Relaxed surfaces of CoTa2O2H4F12 (P-1)

Miller indices refer to the conventional cell with roughly a = 7.5 Å, b = 7.4 Å, c = 7.0 Å, alpha = 127.6°, beta = 119.5°, gamma = 85.4°. A slab's termination, or an adsorbate's site, needn't be the most stable one. Unless it was free, the lattice is the bulk crystal's, which may come from another functional.

A (22-3) slab (10 Co, 120 F, 40 H, 20 O and 20 Ta atoms), relaxed in r2SCAN+rVV10 with the first 78 atoms held:
210
Lattice="10.1235 0 0 2.7874 21.9023 0 0 0 27.7468" pbc="T T F"
F 6.196 0.308 11.155
F 2.528 11.259 11.155
F 1.798 3.2 11.442
F 8.254 14.151 11.442
F 3.917 8.518 12.078
F 10.373 19.469 12.078
F 4.236 2.221 12.184
H 10.554 4.404 12.174
H 6.284 4.699 12.181
F 9.17 7.952 12.168
F 10.692 13.172 12.184
H 6.886 15.355 12.174
H 2.616 15.65 12.181
F 5.502 18.903 12.168
F 8.589 0.055 12.352
F 4.921 11.006 12.352
O 10.359 5.288 12.525
O 6.691 16.239 12.525
O 5.647 4.609 12.908
O 12.102 15.56 12.908
F 7.417 9.842 13.08
F 3.749 20.793 13.08
F 1.646 7.676 13.249
F 8.102 18.627 13.249
F 6.836 1.945 13.265
H 9.722 5.198 13.251
H 5.452 5.493 13.259
F 3.168 12.896 13.265
H 6.054 16.149 13.251
H 11.907 16.444 13.259
F 1.965 1.379 13.355
F 8.421 12.33 13.355
F 6.934 7.257 13.469
F 3.266 18.208 13.469
F 2.536 10.149 13.756
F 8.992 21.1 13.756
Co 5.144 2.948 13.873
Ta 3.31 8.423 13.873
Ta 8.372 8.423 13.873
Co 11.6 13.899 13.873
Ta 4.704 19.374 13.873
Ta 9.766 19.374 13.873
F 4.084 6.697 13.99
F 10.54 17.648 13.99
F 9.81 9.589 14.278
F 6.142 20.54 14.278
F 8.323 4.516 14.392
F 4.655 15.467 14.392
H 4.837 0.402 14.488
H 0.566 0.698 14.495
F 3.452 3.95 14.482
F 4.974 9.17 14.498
H 11.292 11.353 14.488
H 7.022 11.649 14.495
F 9.908 14.901 14.482
F 11.43 20.121 14.498
F 9.327 7.004 14.666
F 5.659 17.955 14.666
O 4.642 1.286 14.839
O 11.098 12.237 14.839
O 10.053 0.608 15.222
O 6.385 11.559 15.222
F 1.7 5.84 15.394
F 8.155 16.791 15.394
H 4.005 1.196 15.565
H 9.858 1.491 15.573
F 6.052 3.674 15.563
F 7.574 8.894 15.579
H 10.46 12.147 15.565
H 6.19 12.442 15.573
F 2.384 14.625 15.563
F 3.906 19.845 15.579
F 2.703 8.329 15.669
F 9.159 19.28 15.669
F 8.49 2.695 16.304
F 4.822 13.647 16.304
F 4.093 5.587 16.592
F 10.548 16.538 16.592
F 4.035 5.449 7.404
F 9.042 5.86 7.433
F 10.49 16.4 7.403
F 5.376 16.811 7.433
O 0.495 1.973 8.439
F 6.612 5.168 8.412
O 6.951 12.924 8.44
F 2.945 16.122 8.41
H 1.381 2.361 8.548
F 2.196 7.146 8.508
F 8.649 18.095 8.506
H 9.977 2.709 8.576
H 7.836 13.313 8.551
H 6.308 13.66 8.576
F 2.021 4.403 8.776
F 8.479 15.352 8.777
F 8.882 3.795 9.111
Ta 8.267 5.616 9.116
Ta 3.352 5.727 9.105
H 6.849 8.695 9.131
O 6.144 9.39 9.112
F 5.213 14.746 9.11
Ta 4.6 16.567 9.115
Ta 9.807 16.678 9.104
H 3.182 19.646 9.134
O 12.6 20.341 9.114
F 7.846 7.498 9.17
F 4.181 18.449 9.17
Co 10.134 0.315 9.315
H 5.32 8.906 9.31
Co 6.465 11.266 9.315
H 11.776 19.858 9.309
F 4.613 7.136 9.469
F 11.067 18.09 9.466
F 2.949 1.587 9.717
H 1.669 8.382 9.663
F 9.406 12.539 9.717
H 8.124 19.334 9.662
F 8.334 0.942 9.797
F 4.666 11.892 9.797
F 9.999 6.117 9.898
F 6.331 17.067 9.898
F 4.404 4.504 10.053
F 10.863 15.458 10.053
O 1.173 8.576 10.477
O 7.628 19.528 10.476
F 6.689 2.894 10.793
H 1.392 9.457 10.811
F 3.021 13.845 10.792
H 7.847 20.409 10.811
F 7.64 5.449 10.915
F 2.467 6.076 10.856
F 3.971 16.401 10.913
F 8.923 17.027 10.855
F 0.928 0.587 11.001
F 7.384 11.538 11.001
Co 10.877 6.938 11.545
Co 7.209 17.89 11.545
Ta 2.591 1.481 11.576
Ta 7.622 1.462 11.578
F 9.857 10.74 11.649
Ta 3.954 12.414 11.578
Ta 9.046 12.432 11.576
F 6.189 21.691 11.649
F 9.131 2.584 11.81
F 5.464 13.535 11.81
F 1.157 3.311 15.937
F 7.612 14.263 15.937
F 6.887 6.106 16.098
F 3.219 17.057 16.098
Ta 2.667 4.433 16.168
Ta 7.698 4.415 16.171
Co 5.867 9.908 16.202
Ta 4.03 15.366 16.171
Ta 9.122 15.384 16.168
Co 12.323 20.859 16.202
F 9.361 5.308 16.745
F 5.692 16.259 16.746
F 2.648 0.446 16.832
F 9.105 11.397 16.834
H 5.229 7.389 16.936
F 4.153 10.77 16.892
H 11.685 18.341 16.935
F 10.609 21.721 16.891
F 3.6 3.001 16.954
F 10.055 13.953 16.954
O 5.448 8.269 17.271
O 11.903 19.221 17.27
F 5.885 1.391 17.694
F 2.213 12.339 17.694
F 6.745 10.731 17.848
F 3.077 21.68 17.849
F 1.955 4.953 17.95
F 7.339 4.308 18.03
F 3.67 15.259 18.029
F 8.41 15.905 17.95
H 4.952 8.464 18.085
H 11.407 19.416 18.084
F 2.009 9.707 18.281
F 8.463 20.661 18.278
Co 10.278 5.58 18.432
H 1.3 7.939 18.438
Co 6.611 16.532 18.432
H 7.756 18.892 18.437
Ta 6.937 0.168 18.642
Ta 2.021 0.279 18.631
F 1.407 2.1 18.636
O 10.599 7.456 18.633
H 9.894 8.151 18.613
F 8.895 9.348 18.577
Ta 3.269 11.119 18.643
Ta 8.476 11.23 18.631
F 7.863 13.051 18.637
O 6.932 18.408 18.634
H 6.227 19.102 18.615
F 5.23 20.3 18.576
F 8.268 1.492 18.971
F 4.597 12.446 18.97
H 10.435 3.186 19.171
H 8.908 3.534 19.199
F 4.427 9.702 19.241
H 6.768 14.137 19.171
H 5.24 14.485 19.196
F 10.88 20.651 19.239
F 3.676 0.727 19.335
O 9.793 3.922 19.308
F 10.131 11.676 19.337
O 6.125 14.874 19.307
F 1.247 0.035 20.314
F 6.254 0.446 20.343
F 7.7 10.987 20.314
F 2.586 11.398 20.343

A (110) slab (8 Co, 96 F, 32 H, 16 O and 16 Ta atoms), relaxed in r2SCAN+rVV10 with the first 70 atoms held:
168
Lattice="10.1235 0 0 -1.1459 14.0427 0 0 0 29.336" pbc="T T F"
F 9.327 4.308 11.58
F 8.754 11.329 11.58
F 1.646 2.806 12.031
F 1.073 9.827 12.031
H 5.575 6.367 12.244
H 5.002 13.388 12.244
H 1.305 6.33 12.537
H 0.732 13.351 12.537
O 1.24 0.041 12.557
O 0.667 7.062 12.557
F 3.917 1.521 12.687
F 3.344 8.543 12.687
Ta 3.31 3.311 12.863
Ta 8.372 3.311 12.863
Ta 2.737 10.332 12.863
Ta 7.799 10.332 12.863
F 2.703 5.1 13.04
F 2.13 12.121 13.04
H 5.316 0.291 13.19
O 5.38 6.581 13.17
H 4.743 7.313 13.19
O 4.807 13.602 13.17
H 1.046 0.254 13.483
H 0.473 7.276 13.483
F 7.574 4.926 13.586
F 7.001 11.948 13.586
F 4.974 3.816 13.696
F 4.401 10.837 13.696
F 7.417 2.314 14.147
F 9.81 3.535 14.077
F 6.844 9.335 14.147
F 9.237 10.557 14.077
F 2.536 2.936 14.552
F 1.963 9.957 14.552
Co 5.882 5.377 14.668
Co 5.309 12.398 14.668
F 9.802 0.797 14.784
F 9.229 7.818 14.784
F 4.921 1.419 15.189
F 4.348 8.44 15.189
F 2.528 0.197 15.259
F 1.955 7.219 15.259
F 6.79 6.938 15.64
F 6.218 13.96 15.64
F 4.191 5.828 15.75
F 3.618 12.849 15.75
H 1.169 3.478 15.853
H 0.596 10.5 15.853
H 7.022 3.441 16.146
H 6.449 10.463 16.146
O 6.385 4.173 16.166
O 5.812 11.195 16.166
F 9.061 5.654 16.296
F 8.488 12.675 16.296
Ta 3.966 0.422 16.472
Ta 9.028 0.422 16.472
Ta 3.393 7.443 16.472
Ta 8.455 7.443 16.472
F 8.421 2.211 16.649
F 7.848 9.233 16.649
O 0.974 3.692 16.779
H 0.337 4.424 16.799
O 0.401 10.714 16.779
H -0.236 11.446 16.799
H 6.19 4.387 17.092
H 5.617 11.408 17.092
F 0.568 0.927 17.305
F -0.005 7.949 17.305
F 2.438 6.446 17.756
F 1.865 13.468 17.756
F 8.097 13.864 7.145
F 4.984 0.064 7.8
F 8.457 7.176 7.857
F 5.952 12.347 7.917
F 1.333 6.416 7.977
F 1.278 13.722 7.964
F 3.704 7.647 8.18
F 3.554 4.82 8.264
F 6.084 5.947 8.269
H 4.606 9.129 8.533
H -0.624 8.789 8.645
F 8.47 11.606 8.656
F 3.137 11.959 8.702
Ta 7.443 13.193 8.726
F 8.308 4.527 8.911
O 5.279 9.73 8.904
F 7.642 0.745 9.144
Ta 2.798 6.268 9.138
Ta 2.629 13.859 9.221
Ta 7.614 6.247 9.275
H 5.834 1.63 9.438
H 9.577 3.005 9.442
H 5.92 9.148 9.364
O -0.358 9.285 9.435
H -0.777 10.159 9.396
O 4.879 1.643 9.606
O 0.357 2.689 9.604
Co 4.784 11.46 9.7
H 0.85 3.507 9.802
F 6.994 7.992 9.851
F 8.818 13.872 9.92
F 2.574 1.173 10.038
H 4.629 2.394 10.179
F 1.773 5.076 10.249
F 9.302 6.639 10.217
F 1.905 7.734 10.164
F 6.517 12.393 10.306
F 4.121 6.407 10.5
F 1.636 12.808 10.472
F 4.15 13.307 10.459
F 6.855 5.675 10.926
Co 0.762 1.252 11.028
Co 0.156 8.206 11.03
F 4.062 3.648 11.15
F 3.563 10.738 11.17
F 6.956 2.997 11.65
F 6.313 10.173 11.677
F 8.589 8.73 12.142
F 9.203 1.694 12.153
F 3.134 2.039 17.183
F 2.603 9.046 17.194
F 5.382 0.736 17.686
F 4.879 7.603 17.659
F 8.275 0.084 18.186
F 7.629 7.037 18.166
Co 1.452 2.48 18.308
Co 0.912 9.57 18.306
F 4.337 12.1 18.41
F 7.071 11.368 18.836
F 7.042 4.469 18.877
F 9.556 4.967 18.864
F 4.675 5.383 19.03
F 1.89 11.136 19.119
F -0.705 12.699 19.087
H 7.709 1.339 19.157
F 9.287 10.041 19.172
F 9.764 2.56 19.298
F 2.374 3.903 19.416
H 1.364 0.226 19.534
F 4.198 9.784 19.485
Co 6.408 6.315 19.636
O 1.858 1.044 19.732
O 7.459 2.089 19.73
H 2.76 0.728 19.894
H 6.504 2.103 19.898
H 1.845 7.616 19.94
O 1.427 8.491 19.901
H 5.272 8.628 19.972
Ta 8.563 3.916 20.115
Ta 3.578 11.528 20.061
F 4.696 2.988 20.192
Ta 8.394 11.507 20.198
O 5.913 8.046 20.432
F 2.884 13.248 20.425
Ta 3.749 4.582 20.61
F 8.055 5.816 20.634
F 2.722 6.17 20.68
H 1.693 8.986 20.691
H 6.586 8.646 20.803
F 5.108 11.828 21.067
F 7.637 12.955 21.072
F 7.488 10.128 21.156
F -0.209 4.053 21.372
F 5.24 5.429 21.419
F -0.264 11.359 21.359
F 7.354 3.669 21.536
F 2.735 10.6 21.479
F 3.095 3.912 22.191

A (1-11) slab (8 Co, 96 F, 32 H, 16 O and 16 Ta atoms), relaxed in r2SCAN+rVV10 with the first 102 atoms held:
168
Lattice="10.9748 0 0 0.2636 12.7696 0 0 0 34.4982" pbc="T T F"
F 1.31 0.95 12.711
F 1.442 7.335 12.711
F 7.023 1.464 12.934
F 7.155 7.849 12.934
F 9.43 0.217 13.155
F 9.562 6.601 13.155
F 3.979 0.714 13.316
F 4.11 7.099 13.316
Co 0.416 5.78 13.588
Co 0.548 12.165 13.588
F 7.696 4.462 13.86
F 7.828 10.846 13.86
F 2.245 4.959 14.022
F 2.377 11.344 14.022
F 4.652 3.712 14.243
F 4.784 10.096 14.243
F 10.365 4.226 14.465
F 10.497 10.611 14.465
H 6.448 1.351 14.772
H 6.58 7.736 14.772
F 2.381 2.392 14.939
F 2.513 8.776 14.939
F 8.606 2.199 14.99
F 8.738 8.583 14.99
O 0.37 0.438 15.276
H 5.126 0.697 15.325
O 0.502 6.823 15.276
H 5.258 7.082 15.325
Ta 3.198 4.033 15.419
Ta 8.685 4.033 15.419
Ta 3.329 10.418 15.419
Ta 8.817 10.418 15.419
H 1.138 0.984 15.512
H 1.269 7.368 15.512
O 5.893 1.243 15.561
O 6.025 7.627 15.561
F 8.764 5.867 15.847
F 8.896 12.252 15.847
F 4.014 5.674 15.898
F 4.146 12.059 15.898
H 10.79 0.33 16.065
H 10.922 6.715 16.065
F 7.006 3.84 16.372
F 7.137 10.225 16.372
F 1.743 4.354 16.595
F 1.875 10.739 16.595
F 4.151 3.107 16.816
F 4.282 9.492 16.816
F 9.674 3.604 16.977
F 9.806 9.989 16.977
Co 5.98 2.286 17.249
Co 6.111 8.67 17.249
F 2.285 0.967 17.521
F 2.417 7.352 17.521
F 7.808 1.464 17.683
F 7.94 7.849 17.683
F 10.216 0.217 17.904
F 10.348 6.602 17.904
F 4.954 0.731 18.126
F 5.085 7.116 18.126
H 1.169 4.241 18.433
H 1.301 10.626 18.433
F 8.076 5.282 18.6
F 8.208 11.666 18.6
F 3.327 5.089 18.651
F 3.458 11.474 18.651
O 6.066 3.328 18.937
O 6.198 9.713 18.937
H 10.821 3.587 18.986
H 10.953 9.972 18.986
Ta 3.274 0.538 19.08
Ta 8.761 0.538 19.08
Ta 3.406 6.923 19.08
Ta 8.893 6.923 19.08
H 6.833 3.874 19.173
O 0.614 4.133 19.222
H 6.965 10.259 19.173
O 0.746 10.517 19.222
F 3.353 2.372 19.508
F 3.485 8.757 19.508
F 9.578 2.179 19.559
F 9.71 8.564 19.559
H 5.511 3.22 19.726
H 5.643 9.605 19.726
F 1.594 0.345 20.033
F 1.726 6.73 20.033
F 7.307 0.859 20.255
F 7.439 7.244 20.255
F 9.846 5.997 20.477
F 9.978 12.382 20.477
F 4.263 0.11 20.638
F 4.395 6.494 20.638
Co 0.7 5.176 20.91
Co 0.832 11.56 20.91
F 7.98 3.857 21.182
F 8.112 10.242 21.182
F 2.529 4.354 21.343
F 2.661 10.739 21.343
F 4.936 3.107 21.565
F 5.068 9.492 21.565
F 10.649 3.621 21.787
F 10.781 10.006 21.787
H 3.487 3.27 9.465
O 4.208 3.884 9.677
F 2.387 1.674 10.068
H 3.799 4.625 10.187
F 2.16 7.857 10.164
F 7.74 8.485 10.347
F 9.894 0.921 10.542
F 7.426 2.274 10.477
F 10.036 7.082 10.618
Co 5.677 3.103 10.738
F 4.776 7.669 10.805
F 4.789 1.359 10.985
F 7.908 12.42 11.051
F 3.084 12.087 11.221
F 3.021 5.651 11.279
F 7.777 5.897 11.257
Ta 3.162 7.551 11.72
Ta 8.604 7.587 11.715
Ta 2.992 1.085 11.775
Ta 8.492 1.141 11.758
H 1.324 4.212 11.785
H 1.428 10.569 11.784
H 6.563 5.124 11.921
H 10.768 3.861 11.981
O 0.451 4.578 11.985
O 5.759 4.552 11.988
H 10.876 10.258 12.01
O 0.568 10.973 11.992
F 3.002 9.389 12.124
F 9.326 2.799 12.228
F 2.936 2.954 12.18
F 9.551 9.156 12.249
H 5.563 4.368 12.924
H 6.61 6.68 21.604
F 9.132 1.543 22.346
F 2.533 1.835 22.306
F 8.948 8.019 22.331
F 2.815 8.133 22.302
H 1.197 0.691 22.509
H 5.499 5.982 22.522
O 6.329 6.507 22.522
O 0.797 12.745 22.512
H 10.643 0.382 22.698
O 0.871 6.166 22.683
H 1.599 6.812 22.655
Ta 3.607 9.82 22.746
Ta 9.103 9.871 22.723
Ta 3.508 3.399 22.777
Ta 8.92 3.375 22.773
F 4.295 5.107 23.205
F 8.982 5.246 23.266
F 9.235 11.646 23.281
H 1.105 5.518 23.371
F 4.439 11.331 23.429
F 7.314 9.701 23.585
F 7.314 3.13 23.674
Co 6.482 7.935 23.795
F 2.048 3.984 23.863
F 4.699 8.73 24.042
F 2.203 10.034 23.959
F 4.328 2.555 24.201
F 9.964 3.084 24.311
H 8.318 6.37 24.321
F 9.766 9.267 24.403
O 7.938 7.117 24.847
H 8.681 7.722 25.014

A (-111) slab (8 Co, 96 F, 32 H, 16 O and 16 Ta atoms), relaxed in r2SCAN+rVV10 with the first 98 atoms held:
168
Lattice="10.9748 0 0 -0.5683 14.6936 0 0 0 31.1085" pbc="T T F"
F 1.961 0.026 11.59
F 1.677 7.373 11.59
F 2.758 2.77 12.1
F 2.474 10.117 12.1
F 7.508 2.837 12.288
F 7.224 10.183 12.288
Co 0.132 0.525 12.373
Co -0.152 7.872 12.373
F 3.446 5.561 12.457
F 3.162 12.908 12.457
F 8.196 5.628 12.645
F 7.912 12.975 12.645
F 9.278 1.025 13.155
F 8.994 8.372 13.155
F 9.779 3.639 13.547
H 10.354 5.48 13.508
F 9.495 10.986 13.547
H 10.07 12.827 13.508
O -0.066 6.276 13.551
O -0.35 13.622 13.551
F 3.826 0.905 13.665
F 3.542 8.252 13.665
F 1.158 1.527 13.85
H 4.69 6.248 13.813
F 0.874 8.874 13.85
H 4.405 13.595 13.813
Ta 2.837 2.493 13.963
Ta 8.325 2.493 13.963
Ta 2.553 9.84 13.963
Ta 8.041 9.84 13.963
F 4.517 3.46 14.077
H 0.701 6.086 14.114
F 4.233 10.807 14.077
H 0.417 13.433 14.114
F 1.849 4.082 14.262
F 1.564 11.429 14.262
F 6.87 1.348 14.38
O 5.457 6.058 14.376
H 6.012 6.853 14.419
F 6.586 8.695 14.38
O 5.173 13.405 14.376
H 5.728 14.2 14.419
F 7.372 3.962 14.771
F 7.088 11.309 14.771
F 8.17 6.706 15.282
F 7.885 14.053 15.282
F 1.945 6.773 15.47
F 1.66 14.119 15.47
F 9.141 2.15 15.639
Co 5.543 4.462 15.554
F 8.857 9.497 15.639
Co 5.259 11.808 15.554
F 2.916 2.217 15.827
F 2.632 9.564 15.827
F 3.714 4.961 16.337
F 3.43 12.308 16.337
F 4.5 0.228 16.728
H 5.074 2.07 16.689
O 5.629 2.865 16.733
F 4.216 7.575 16.728
H 4.79 9.416 16.689
O 5.345 10.212 16.733
F 9.238 4.841 16.846
F 8.953 12.188 16.846
H 10.385 2.837 16.995
F 6.569 5.463 17.031
H 10.101 10.184 16.995
F 6.285 12.81 17.031
Ta 2.761 6.43 17.145
Ta 8.249 6.43 17.145
Ta 2.477 13.776 17.145
Ta 7.964 13.776 17.145
F 10.212 0.049 17.259
H 6.396 2.675 17.295
F 9.928 7.396 17.259
H 6.112 10.022 17.295
F 7.544 0.671 17.444
F 7.26 8.018 17.444
O 0.177 2.648 17.557
H 0.732 3.443 17.601
F 1.307 5.284 17.562
O -0.107 9.994 17.557
H 0.448 10.79 17.601
F 1.023 12.631 17.562
F 2.092 0.551 17.953
F 1.808 7.898 17.953
F 2.89 3.295 18.463
F 2.606 10.642 18.463
Co 0.264 1.051 18.736
F 7.64 3.362 18.651
Co -0.021 8.398 18.736
F 7.356 10.709 18.651
F 3.578 6.087 18.82
F 3.294 13.433 18.82
F 8.328 6.153 19.008
F 8.044 13.5 19.008
F 9.409 1.55 19.519
F 9.125 8.897 19.519
H 6.778 11.303 8.61
H 6.726 9.732 8.705
O 6.212 10.538 8.831
F 8.108 6.36 8.96
F 7.425 12.947 8.952
F 1.76 13.641 9.039
F 1.617 6.237 9.217
F 3.449 4.387 9.94
F 3.498 11.776 10.075
F 3.917 7.051 10.267
F 3.898 14.427 10.419
F 9.083 4.288 10.464
Co 5.127 10.763 10.499
F 8.818 11.579 10.563
F 6.401 5.022 10.655
F 7.656 0.212 10.771
Ta 2.552 5.773 10.767
Ta 8.056 5.848 10.768
Ta 7.847 13.214 10.8
Ta 2.429 13.329 10.751
F 9.55 14.11 10.839
H 10.184 2.622 10.989
F 9.751 6.877 10.969
H 4.421 8.354 10.957
F 7.166 7.554 11.127
H 9.997 10.092 11.058
F 0.993 12.116 11.062
F 6.057 12.379 11.072
O 0.03 2.172 11.248
H 0.689 2.883 11.34
O 5.034 9.043 11.317
O -0.193 9.565 11.27
H 0.542 10.198 11.307
F 1.086 4.72 11.352
H 5.897 8.571 11.397
H 4.904 7.698 19.714
H 10.261 6.071 19.801
O 0.02 6.704 19.838
O 5.767 7.226 19.793
F 9.716 11.55 19.757
H 10.113 13.387 19.769
O -0.203 14.099 19.861
F 4.745 3.89 20.037
F 9.809 4.154 20.047
F 3.636 8.716 19.981
H 0.805 6.178 20.051
F 1.051 9.393 20.14
H 0.618 13.647 20.119
H 6.38 7.916 20.153
F 3.713 1.363 20.336
F 1.25 2.161 20.269
Ta 2.955 3.055 20.308
Ta 2.746 10.422 20.341
Ta 8.249 10.497 20.341
Ta 8.373 2.941 20.358
F 1.986 4.691 20.547
F 4.401 11.248 20.454
Co 5.675 5.506 20.611
F 1.719 11.981 20.644
F 6.903 1.843 20.69
F 6.884 9.219 20.841
F 7.304 4.495 21.033
F 7.353 11.883 21.168
F 9.184 10.032 21.892
F 9.042 2.629 22.069
F 2.693 9.909 22.148
F 3.376 3.32 22.157
O 4.591 5.728 22.279
H 4.077 6.534 22.408
H 4.025 4.963 22.5
